Relaxed crystal structures

TbPd2In (Fm-3m), relaxed in r2SCAN:
{"group": "Fm-3m", "cell": {"a": 6.759}, "sites": [["Tb", "4a", 0, 0, 0], ["In", "4b", 0.5, 0.5, 0.5], ["Pd", "8c", 0.25, 0.25, 0.25]]}

TbRu2Sb (Fm-3m), relaxed in r2SCAN:
{"group": "Fm-3m", "cell": {"a": 6.556}, "sites": [["Tb", "4a", 0, 0, 0], ["Sb", "4b", 0.5, 0.5, 0.5], ["Ru", "8c", 0.25, 0.25, 0.25]]}

TbRh2In (Fm-3m), relaxed in r2SCAN:
{"group": "Fm-3m", "cell": {"a": 6.607}, "sites": [["Tb", "4a", 0, 0, 0], ["In", "4b", 0.5, 0.5, 0.5], ["Rh", "8c", 0.25, 0.25, 0.25]]}

TbTaRu2 (Fm-3m), relaxed in r2SCAN:
{"group": "Fm-3m", "cell": {"a": 6.517}, "sites": [["Tb", "4a", 0, 0, 0], ["Ta", "4b", 0.5, 0.5, 0.5], ["Ru", "8c", 0.25, 0.25, 0.25]]}

TbPd2Bi (Fm-3m), relaxed in r2SCAN:
{"group": "Fm-3m", "cell": {"a": 6.897}, "sites": [["Tb", "4a", 0, 0, 0], ["Bi", "4b", 0.5, 0.5, 0.5], ["Pd", "8c", 0.25, 0.25, 0.25]]}

TbRhH2 (Fm-3m), relaxed in r2SCAN:
{"group": "Fm-3m", "cell": {"a": 5.698}, "sites": [["Tb", "4a", 0, 0, 0], ["Rh", "4b", 0.5, 0.5, 0.5], ["H", "8c", 0.25, 0.25, 0.25]]}

Tb2RuPt (Fm-3m), relaxed in r2SCAN:
{"group": "Fm-3m", "cell": {"a": 6.874}, "sites": [["Ru", "4a", 0, 0, 0], ["Pt", "4b", 0.5, 0.5, 0.5], ["Tb", "8c", 0.25, 0.25, 0.25]]}

TbTaOs2 (Fm-3m), relaxed in r2SCAN:
{"group": "Fm-3m", "cell": {"a": 6.543}, "sites": [["Tb", "4a", 0, 0, 0], ["Ta", "4b", 0.5, 0.5, 0.5], ["Os", "8c", 0.25, 0.25, 0.25]]}

LiTbPt2 (Fm-3m), relaxed in PBEsol:
{"group": "Fm-3m", "cell": {"a": 6.542}, "sites": [["Tb", "4a", 0, 0, 0], ["Li", "4b", 0.5, 0.5, 0.5], ["Pt", "8c", 0.25, 0.25, 0.25]]}

Li2TbIn (Fm-3m), relaxed in PBEsol:
{"group": "Fm-3m", "cell": {"a": 6.776}, "sites": [["Tb", "4a", 0, 0, 0], ["In", "4b", 0.5, 0.5, 0.5], ["Li", "8c", 0.25, 0.25, 0.25]]}

Li2TbGa (Fm-3m), relaxed in PBEsol:
{"group": "Fm-3m", "cell": {"a": 6.531}, "sites": [["Tb", "4a", 0, 0, 0], ["Ga", "4b", 0.5, 0.5, 0.5], ["Li", "8c", 0.25, 0.25, 0.25]]}

Li2TbTl (Fm-3m), relaxed in r2SCAN:
{"group": "Fm-3m", "cell": {"a": 6.822}, "sites": [["Tb", "4a", 0, 0, 0], ["Tl", "4b", 0.5, 0.5, 0.5], ["Li", "8c", 0.25, 0.25, 0.25]]}

Li2TbTl (Fm-3m), relaxed in PBEsol:
{"group": "Fm-3m", "cell": {"a": 6.765}, "sites": [["Tb", "4a", 0, 0, 0], ["Tl", "4b", 0.5, 0.5, 0.5], ["Li", "8c", 0.25, 0.25, 0.25]]}

Li2TbAl (Fm-3m), relaxed in PBEsol:
{"group": "Fm-3m", "cell": {"a": 6.66}, "sites": [["Tb", "4a", 0, 0, 0], ["Al", "4b", 0.5, 0.5, 0.5], ["Li", "8c", 0.25, 0.25, 0.25]]}

Li2TbGa (Fm-3m), relaxed in r2SCAN:
{"group": "Fm-3m", "cell": {"a": 6.586}, "sites": [["Tb", "4a", 0, 0, 0], ["Ga", "4b", 0.5, 0.5, 0.5], ["Li", "8c", 0.25, 0.25, 0.25]]}
